Relaxed structures: amorphous Ge31Sb27Te42

A learned potential made each cell by melting and quenching, and DFT then relaxed it at 0 K.

A cell of the glass, with its volume free (Ge30Sb26Te41), relaxed in r2SCAN+rVV10:
97
Lattice="14.5521 0 0 0 14.5521 0 0 0 14.5521" pbc="T T T"
Ge 0.659 7.717 0.089
Te 3.267 3.893 0.284
Te 6.656 5.881 0.254
Sb 8.553 9.173 0.345
Ge 3.082 8.013 0.364
Ge 13.423 9.578 0.36
Te 3.769 14.472 0.543
Ge 5.964 3.229 0.577
Te 0.134 12.158 0.64
Ge 2.834 11.966 0.762
Te 11.933 6.569 1.381
Sb 6.172 10.315 1.536
Te 8.101 0.679 1.745
Sb 0.044 5.736 1.843
Te 12.454 2.092 2.064
Ge 10.701 4.134 2.243
Ge 5.793 13.147 2.247
Te 10.631 10.161 2.28
Ge 8.018 3.324 2.66
Te 3.364 7.499 2.868
Te 1.204 1.042 3.081
Ge 6 8.006 3.1
Ge 10.442 12.822 3.062
Te 3.482 11.648 3.261
Te 5.399 3.451 3.566
Te 14.125 9.27 3.576
Te 8.862 6.604 3.75
Ge 5.51 0.792 3.877
Ge 14.16 11.937 3.94
Te 7.996 12.449 4.184
Ge 13.729 2.141 4.382
Ge 10.018 8.82 4.469
Te 2.054 4.661 5.039
Sb 3.056 0.499 5.112
Te 9.078 2.636 5.102
Te 12.324 5.537 5.099
Te 5.842 9.286 5.55
Te 11.893 12.341 5.514
Ge 8.248 10.263 5.564
Sb 12.426 8.311 5.712
Sb 1.644 12.603 5.876
Ge 12.941 0.295 6.029
Ge 6.795 1.53 5.967
Ge 8.965 5.25 6.139
Ge 14.244 4.033 6.34
Te 6.232 5.437 6.466
Sb 1.708 8.886 6.564
Sb 2.718 2.665 6.966
Ge 5.79 12.845 6.995
Te 8.189 14.214 7.253
Sb 2.949 6.44 7.553
Ge 0.109 13.917 7.583
Sb 3.245 11.048 7.712
Te 11.406 1.554 7.776
Sb 5.511 2.843 7.932
Sb 9.616 8.015 7.871
Sb 9.298 10.878 7.99
Sb 6.811 7.425 8.503
Te 0.442 5.795 8.643
Sb 14.269 8.545 8.696
Te 4.453 14.539 8.708
Sb 10.85 4.759 8.823
Te 13.605 11.806 8.762
Te 6.698 11.259 9.143
Sb 0.969 0.939 9.553
Te 8.471 3.442 9.699
Ge 1.511 11.369 9.722
Te 3.877 7.925 10.026
Sb 7.471 13.97 10.066
Sb 12.715 1.089 10.278
Te 10.628 7.196 10.391
Te 3.103 3.803 10.544
Te 10.213 13.259 10.456
Ge 7.242 5.702 10.575
Te 12.848 3.872 10.69
Sb 1.281 9.1 11.128
Ge 4.741 5.706 11.311
Sb 1.806 13.368 11.393
Te 7.114 8.831 12.121
Te 13.062 10.018 12.091
Ge 4.335 0.293 12.417
Te 6.397 2.216 12.487
Te 0.565 6.206 12.469
Sb 13.732 12.748 12.481
Ge 8.53 6.573 12.565
Sb 10.529 0.525 12.732
Ge 2.811 2.34 12.707
Sb 9.332 11.041 12.851
Te 6.965 12.636 13.106
Sb 11.797 5.276 13.187
Te 0.255 1.872 13.374
Ge 7.998 0.468 13.645
Ge 4.272 6.134 13.75
Sb 4.311 10.171 13.868
Ge 14.122 4.314 14.129
Te 9.916 3.467 14.218
Te 10.94 12.929 14.515

A cell of the glass, with its volume free (Ge32Sb28Te43), relaxed in r2SCAN+rVV10:
103
Lattice="14.8486 0 0 0 14.8486 0 0 0 14.8486" pbc="T T T"
Sb 9.358 2.647 0.248
Te 3.214 0.581 0.317
Sb 8.444 14.737 0.419
Te 2.858 6.465 0.702
Ge 4.463 2.812 1.049
Te 7.547 7.58 1.003
Te 9.065 11.35 1.468
Ge 0.735 13.673 1.483
Ge 5.543 9.189 1.626
Sb 5.845 11.843 1.583
Te 2.788 11.35 1.706
Sb 6.977 2.978 2.009
Te 13.321 12.101 2.045
Te 14.332 1.388 2.178
Sb 11.868 14.838 2.178
Ge 1.197 8.113 2.351
Ge 8.927 9.043 2.705
Te 10.571 2.643 2.814
Te 2.912 3.77 2.944
Te 11.095 7.668 3.034
Te 14.375 6.084 3.062
Sb 7.432 0.453 3.269
Sb 6.741 5.512 3.457
Te 4.615 14.685 3.538
Te 5.214 8.582 4.224
Sb 9.546 5.631 4.467
Te 1.047 13.513 4.567
Ge 3.303 1.835 4.689
Sb 4.569 11.348 4.711
Sb 10.367 11.656 4.731
Sb 12.777 9.969 4.825
Ge 7.797 9.492 4.874
Sb 11.892 14.205 5.066
Ge 3.241 6.278 5.361
Ge 14.793 6.499 5.588
Te 1.07 8.923 5.601
Te 13.724 2.106 5.713
Ge 13.814 12.41 5.812
Ge 1.296 0.892 5.98
Te 5.6 4.97 6.113
Te 9.18 3.06 6.342
Ge 4.964 2.442 6.419
Te 8.55 7.507 6.409
Sb 6.901 11.725 6.38
Sb 12.292 6.241 6.493
Sb 7.256 0.919 6.632
Te 1.465 4.683 6.719
Sb 2.826 11.532 6.993
Ge 9.954 14.542 6.994
Sb 11.785 8.936 7.378
Te 10.21 11.924 7.561
Ge 3.255 7.302 7.671
Te 4.76 13.651 7.701
Ge 13.179 2.434 8.28
Ge 4.044 9.578 8.309
Sb 8.063 4.671 8.388
Sb 14.748 12.444 8.384
Ge 14.053 9.784 8.615
Te 6.609 9.98 8.585
Sb 2.057 0.35 8.674
Ge 11.399 0.719 8.747
Te 3.704 2.671 8.713
Ge 12.776 4.9 8.735
Ge 1.069 8.067 8.856
Sb 7.165 1.959 9.527
Te 4.792 6.116 9.482
Te 0.159 1.996 10.083
Sb 10.404 4.473 10.076
Ge 5.22 12.564 10.2
Te 12.804 13.787 10.209
Te 14.65 6.085 10.283
Te 9.662 8.529 10.545
Te 2.635 9.59 10.581
Sb 9.834 1.656 10.688
Ge 11.136 11.636 10.692
Te 7.578 13.85 10.824
Te 13.425 10.113 11.215
Te 3.525 14.426 11.341
Ge 3.549 7.174 11.56
Sb 8.605 6.182 11.705
Ge 12.002 7.857 11.737
Te 2.676 3.817 12.344
Te 6.943 3.077 12.548
Sb 12.23 4.716 12.675
Te 5.789 8.072 12.706
Ge 1.625 1.352 13.107
Sb 6.264 0.026 13.233
Ge 1.342 6.203 13.167
Te 10.706 12.548 13.235
Te 12.072 1.863 13.46
Te 0.101 13.45 13.505
Te 5.964 11.92 13.618
Ge 2.876 12.803 13.551
Ge 9.142 10.312 13.751
Sb 4.904 4.552 13.887
Ge 2.312 10.329 14.12
Sb 10.067 5.988 14.228
Te 11.372 8.59 14.299
Ge 13.228 11.391 14.269
Ge 14.465 2.338 14.525
Ge 4.065 8.611 14.607
Te 0.126 8.941 14.726
Te 14.142 5.015 14.795

A cell of the glass, with its volume free (Ge30Sb26Te41), relaxed in r2SCAN+rVV10:
97
Lattice="14.5216 0 0 0 14.5216 0 0 0 14.5216" pbc="T T T"
Te 8.62 2.899 0.274
Ge 10.645 4.58 0.527
Ge 12.527 2.92 0.607
Te 7.908 10.546 0.625
Te 13.584 6.858 0.664
Te 4.858 2.482 0.779
Te 6.427 6.451 1.017
Sb 0.476 3.841 1.097
Te 14.449 10.797 1.189
Te 1.048 1.021 1.35
Sb 9.799 8.527 1.326
Ge 5.382 9.648 1.402
Sb 3.653 5.773 1.533
Ge 4.677 12.128 1.783
Te 2.537 8.414 1.966
Te 8.313 14.037 2.243
Te 12.177 13.794 2.384
Ge 11.599 1.856 2.722
Sb 8.913 2.268 3.025
Te 10.509 5.146 3.095
Te 2.461 12.514 3.216
Ge 5.866 13.812 3.185
Sb 8.044 7.088 3.262
Ge 9.888 11.973 3.359
Sb 4.95 1.773 3.469
Sb 2.157 0.877 3.896
Ge 0.723 7.725 3.917
Ge 14.032 5.39 3.982
Te 5.987 9.187 4.025
Sb 14.104 10.259 3.976
Te 11.462 9.302 4.225
Ge 3.53 5.682 4.344
Ge 7.77 11.036 4.797
Te 1.663 3.897 4.98
Te 12.656 2.22 5.128
Sb 13.189 13.916 5.081
Te 5.853 4.744 5.153
Ge 5.998 12.673 5.369
Sb 3.723 11.336 5.724
Te 2.618 7.696 5.842
Te 10.482 13.002 5.898
Te 13.347 6.745 6.279
Sb 10.288 5.527 6.597
Ge 11.105 10.456 6.563
Te 8.796 3.067 6.668
Ge 8.677 10.152 6.971
Sb 1.794 13.067 7.09
Sb 6.756 14.236 7.342
Te 4.423 1.253 7.419
Sb 8.232 7.508 7.434
Te 0.833 10.37 7.418
Ge 6.247 5.71 7.494
Ge 1.042 5.946 7.563
Te 5.121 10.084 8.154
Te 13.38 14.237 8.375
Sb 12.815 9.717 8.502
Ge 7.365 3.854 8.712
Te 4.145 6.418 8.84
Sb 12.101 2.305 8.922
Te 1.168 3.187 8.886
Te 9.698 0.745 9.201
Te 11.316 5.403 9.217
Ge 8.532 11.263 9.195
Ge 5.344 2.618 9.537
Sb 6.069 12.348 9.53
Sb 2.954 13.537 9.705
Ge 2.85 9.382 9.848
Te 0.538 7.273 9.946
Ge 8.131 7.341 10.1
Ge 10.27 12.821 10.132
Sb 12.914 12.093 10.279
Sb 0.882 0.91 10.635
Ge 3.62 4.07 10.711
Sb 8.867 4.797 10.781
Ge 14.429 4.729 10.86
Ge 5.793 6.987 10.863
Sb 9.089 9.554 11.227
Te 1.649 11.47 11.164
Te 6.274 0.841 11.331
Te 12.433 2.854 11.753
Ge 8.954 1.295 11.85
Te 5.985 4.779 12.236
Te 4.636 8.967 12.183
Te 12.825 9.751 12.319
Sb 6.782 10.934 12.414
Te 2.787 2.03 12.505
Te 9.273 13.122 12.591
Sb 12.369 6.959 12.652
Ge 1.213 4.137 13.013
Te 2.76 6.237 13.16
Te 13.621 13.465 13.246
Sb 9.659 6.659 13.63
Sb 11.536 0.787 13.653
Te 4.115 13.016 13.899
Ge 6.104 0.316 14.169
Ge 0.998 8.496 14.168
Ge 12.103 11.407 14.425

A cell of the glass, with its volume free (Ge32Sb28Te43), relaxed in r2SCAN+rVV10:
103
Lattice="14.7189 0 0 0 14.7189 0 0 0 14.7189" pbc="T T T"
Ge 1.813 3.794 -0.001
Sb 8.855 0.328 0.133
Te 12.915 14.694 0.138
Sb 8.823 4.596 0.317
Te 14.037 10.834 0.398
Te 3.887 1.608 0.493
Sb 11.014 2.281 0.502
Sb 6.734 6.65 0.463
Ge 7.027 10.573 0.556
Ge 10.757 13.136 0.59
Ge 12.737 8.579 0.674
Te 4.895 9.254 1.361
Ge 14.542 6.989 1.47
Ge 5.01 14.088 1.786
Te 10.937 5.716 2.035
Te 2.759 12.607 2.027
Te 7.093 3.271 2.19
Sb 7.689 12.539 2.243
Sb 10.518 9.086 2.333
Te 3.555 5.885 2.358
Ge 10.277 11.869 2.697
Te 0.207 1.406 2.85
Ge 6.18 7.285 3.088
Te 1.286 9.094 3.126
Te 10.982 1.598 3.594
Sb 3.943 3.387 3.651
Ge 0.224 5.477 3.674
Te 13.912 12.472 3.735
Sb 8.115 1.002 3.975
Ge 3.905 10.546 4.022
Ge 1.421 14.016 4.083
Ge 1.323 3.295 4.227
Ge 10.604 4.208 4.231
Ge 6.347 11.259 4.198
Te 8.048 9.209 4.264
Te 5.031 0.174 4.431
Sb 7.95 5.083 4.473
Te 12.364 8.822 4.631
Sb 2.243 6.945 4.758
Ge 10.587 12.514 5.14
Ge 14.71 10.323 5.218
Te 12.843 5.291 5.552
Te 4.953 8.686 5.972
Ge 6.175 12.975 5.989
Sb 12.793 13.855 6.032
Sb 7.288 2.782 6.139
Te 4.276 4.658 6.146
Te 2.506 11.921 6.302
Te 8.645 13.923 6.429
Sb 10.722 10.179 6.477
Te 8.908 6.921 6.677
Ge 1.629 3.449 6.813
Te 9.923 2.859 7.144
Te 13.544 3.222 7.312
Te 0.265 7.591 7.416
Sb 13.15 11.463 7.664
Sb 3.09 9.543 7.943
Ge 4.494 13.316 7.911
Te 2.624 1.269 7.995
Ge 9.544 5.098 8.404
Ge 1.399 5.434 8.499
Sb 5.048 2.584 8.935
Sb 12.476 8.044 8.915
Te 11.147 0.079 8.952
Te 3.864 6.277 8.993
Sb 7.093 7.754 9.157
Te 5.329 10.965 9.158
Sb 8.939 11.431 9.491
Ge 11.488 12.254 9.563
Te 0.204 13.402 9.614
Sb 11.852 5.31 9.703
Te 6.25 0.158 9.885
Te 7.519 5.075 10.103
Sb 13.537 1.006 10.307
Te 9.521 8.81 10.365
Sb 8.696 1.899 10.912
Te 0.388 5.356 10.987
Sb 1.17 9.683 10.998
Sb 3.1 2.783 11.144
Ge 13.95 7.843 11.194
Sb 2.869 7.067 11.637
Sb 13.008 11.888 11.722
Ge 4.609 10.583 11.813
Te 5.731 8.159 11.909
Ge 8.936 12.292 12.024
Sb 10.429 5.899 12.244
Te 11.246 3.126 12.292
Ge 12.191 14.383 12.28
Ge 4.746 0.878 12.439
Ge 9.673 14.605 12.367
Te 2.679 13.55 12.473
Te 0.582 2.029 13.051
Te 7.058 2.635 13.084
Te 3.947 4.639 13.136
Te 6.505 12.18 13.132
Ge 12.631 7.19 13.261
Sb 10.771 11.081 13.537
Ge 1.381 10.099 13.649
Ge 3.393 11.553 14.099
Te 13.886 5.116 14.364
Te 1.942 7.708 14.55
Te 8.691 8.631 14.513
Ge 1.641 0.096 14.7

A cell of the glass, with its volume free (Ge30Sb26Te41), relaxed in r2SCAN+rVV10:
97
Lattice="14.4764 0 0 0 14.4764 0 0 0 14.4764" pbc="T T T"
Te 2.512 2.529 0.011
Te 6.631 1.851 0.065
Te 13.033 4.611 0.393
Ge 3.75 5.043 0.351
Te 5.413 7.573 0.509
Ge 3.838 13.365 0.501
Ge 10.589 3.718 0.56
Ge 14.213 11.639 0.743
Te 8.16 13.244 0.727
Sb 0.581 9.086 0.966
Ge 4.371 1.242 1.363
Te 8.458 9.421 1.352
Sb 0.417 0.845 1.643
Te 1.583 5.972 1.839
Sb 8.921 5.267 1.941
Te 4.749 11.417 1.937
Te 10.481 1.559 2.077
Te 12.459 8.7 2.178
Sb 10.019 11.667 2.347
Te 13.06 13.127 2.644
Te 5.294 4.942 2.931
Sb 7.93 2.531 2.994
Ge 10.36 7.065 3.388
Ge 3.553 7.093 3.549
Sb 13.177 3.408 3.59
Ge 1.48 4.048 3.711
Te 2.112 14.405 3.721
Sb 3.931 2.499 3.77
Te 1.439 10.383 3.848
Te 6.644 14.453 3.995
Sb 6.566 8.854 4.107
Ge 8.489 12.636 4.486
Te 12.022 5.604 5.033
Ge 14.192 12.227 4.984
Ge 8.478 7.212 5.072
Sb 14.217 8.545 5.278
Te 13.038 1.2 5.39
Te 2.16 5.885 5.482
Te 12.078 10.497 5.538
Te 9.125 3.196 5.576
Ge 7.068 10.961 5.622
Ge 1.167 1.485 5.879
Te 4.758 12.156 5.968
Sb 7.13 5.14 6.226
Te 4.983 8.014 6.277
Te 9.94 13.694 6.41
Sb 7.762 1.003 7.096
Ge 3.48 10.132 7.07
Sb 9.821 8.093 7.242
Ge 0.955 9.85 7.362
Te 1.561 13.71 7.379
Sb 0.176 4.33 7.489
Te 4.284 2.675 7.667
Te 7.911 10.045 7.995
Sb 13.618 11.898 8.605
Sb 10.608 4.257 8.654
Sb 8.343 6.075 8.718
Sb 3.895 0.082 8.761
Te 13.509 2.118 8.837
Ge 2.471 4.188 8.873
Te 3.512 6.694 8.891
Te 13.656 6.505 9.084
Ge 9.505 12.096 9.064
Ge 1.244 8.177 9.202
Te 7.051 13.321 9.295
Te 8.947 2.128 9.44
Te 4.241 10.629 9.568
Te 12.015 9.71 9.722
Te 11.773 13.979 10.206
Ge 2.071 9.935 10.854
Ge 0.444 11.777 10.938
Sb 5.644 4.056 11.009
Ge 2.912 3.497 11.207
Ge 4.575 6.533 11.346
Sb 13.894 3.18 11.4
Sb 11.506 4.876 11.394
Sb 3.25 0.768 11.525
Ge 6.912 0.403 11.603
Te 8.617 11.142 11.761
Ge 13.184 10.342 11.972
Ge 0.923 13.948 12.086
Te 8.406 7.255 12.253
Sb 5.63 8.88 12.419
Sb 12.978 0.649 12.5
Te 2.321 5.83 12.527
Te 5.117 12.96 12.632
Sb 9.344 13.808 12.585
Te 9.632 3.119 12.684
Sb 13.993 7.998 12.925
Te 2.943 9.812 13.302
Ge 9.91 9.35 13.444
Ge 5.852 4.166 13.63
Te 11.994 11.814 13.772
Ge 7.423 5.963 14.315
Sb 11.669 7.205 14.389
Ge 6.58 11.103 14.415
Ge 1.371 13.385 14.455

A cell of the glass, with its volume free (Ge32Sb28Te43), relaxed in r2SCAN+rVV10:
103
Lattice="14.8488 0 0 0 14.8488 0 0 0 14.8488" pbc="T T T"
Te 10.568 0.851 0.438
Ge 1.853 3.576 0.683
Ge 0.634 9.554 0.914
Ge 3.221 5.765 1.025
Sb 7.195 9.877 1.183
Ge 1.058 7.056 1.378
Te 10.9 7.035 1.464
Ge 9.484 11.283 1.515
Sb 12.576 3.926 1.736
Te 14.426 1.643 1.838
Sb 8.001 7.143 1.896
Ge 12.954 12.394 2.013
Ge 6.031 3.539 2.084
Te 4.038 1.744 2.414
Te 11.679 10.191 2.52
Sb 2.354 13.299 2.463
Ge 0.329 11.438 2.568
Ge 14.327 5.705 2.759
Te 8.511 3.204 2.886
Te 5.03 5.824 2.958
Te 7.276 14.376 2.962
Sb 11.7 14.439 3.261
Ge 9.423 12.916 3.383
Sb 4.307 11.396 3.466
Te 1.241 4.083 3.77
Te 2.041 8.06 4.091
Te 7.433 9.13 4.135
Sb 11.636 2.995 4.313
Te 13.051 7.17 4.502
Sb 9.669 5.056 4.698
Ge 5.696 13.265 4.73
Sb 0.213 10.107 4.89
Te 1.516 14.313 4.969
Sb 9.867 9.258 5.523
Te 13.066 13.235 5.605
Sb 4.092 0.394 5.679
Ge 9.322 11.857 5.661
Ge 2.088 5.726 5.889
Sb 4.292 8.83 5.862
Sb 2.75 11.286 5.857
Te 6.228 2.743 6.02
Sb 13.782 3.358 6.192
Te 6.892 6.454 6.379
Ge 7.14 12.481 6.593
Sb 14.314 6.123 6.856
Te 9.794 0.656 6.955
Ge 10.907 13.166 7.032
Sb 8.434 4.13 7.198
Te 2.222 3.067 7.442
Te 12.36 9.933 7.704
Te 6.11 10.41 7.856
Sb 8.429 8.467 7.991
Ge 4.731 3.498 8.095
Sb 0.301 9.639 8.073
Te 3.145 7.654 8.193
Sb 7.334 14.55 8.346
Ge 5.148 5.955 8.352
Te 4.054 14.386 8.392
Te 10.768 6.403 8.487
Ge 3.386 11.784 8.514
Sb 12.148 3.036 8.603
Te 0.705 12.339 8.846
Te 13.833 0.743 8.927
Sb 11.761 12.342 9.49
Te 14.192 4.671 9.803
Ge 11.81 8.462 10.019
Ge 1.316 2.837 10.05
Sb 9.483 10.656 10.149
Te 5.68 2.516 10.253
Te 6.449 6.707 10.453
Te 14.575 8.324 10.532
Sb 7.403 12.616 10.656
Te 2.834 5.209 10.767
Te 10.418 14.789 10.754
Ge 9.276 6.086 10.862
Te 9.201 3.408 11.109
Ge 12.928 0.478 11.35
Ge 0.035 10.895 11.603
Sb 3.543 13.17 11.912
Ge 5.26 4.693 11.975
Sb 2.778 10.291 12.002
Te 11.896 6.31 12.386
Ge 2.168 7.166 12.551
Te 13.277 2.72 12.728
Ge 9.535 9.977 12.789
Sb 8.764 14.005 12.939
Te 6.967 9.926 13.103
Ge 13.933 13.851 13.106
Te 2.59 1.793 13.205
Sb 10.46 4.037 13.532
Te 8.097 6.042 13.801
Ge 10.19 7.676 13.841
Te 13.577 9.728 13.882
Sb 1.643 13.959 13.923
Te 0.442 5.539 14.042
Te 4.431 7.085 13.997
Ge 10.197 11.986 14.069
Te 5.318 13.435 14.204
Ge 12.67 12.156 14.398
Te 6.659 2.74 14.474
Ge 13.069 0.847 14.603
Ge 4.651 1.099 14.738
Te 2.815 10.633 14.805
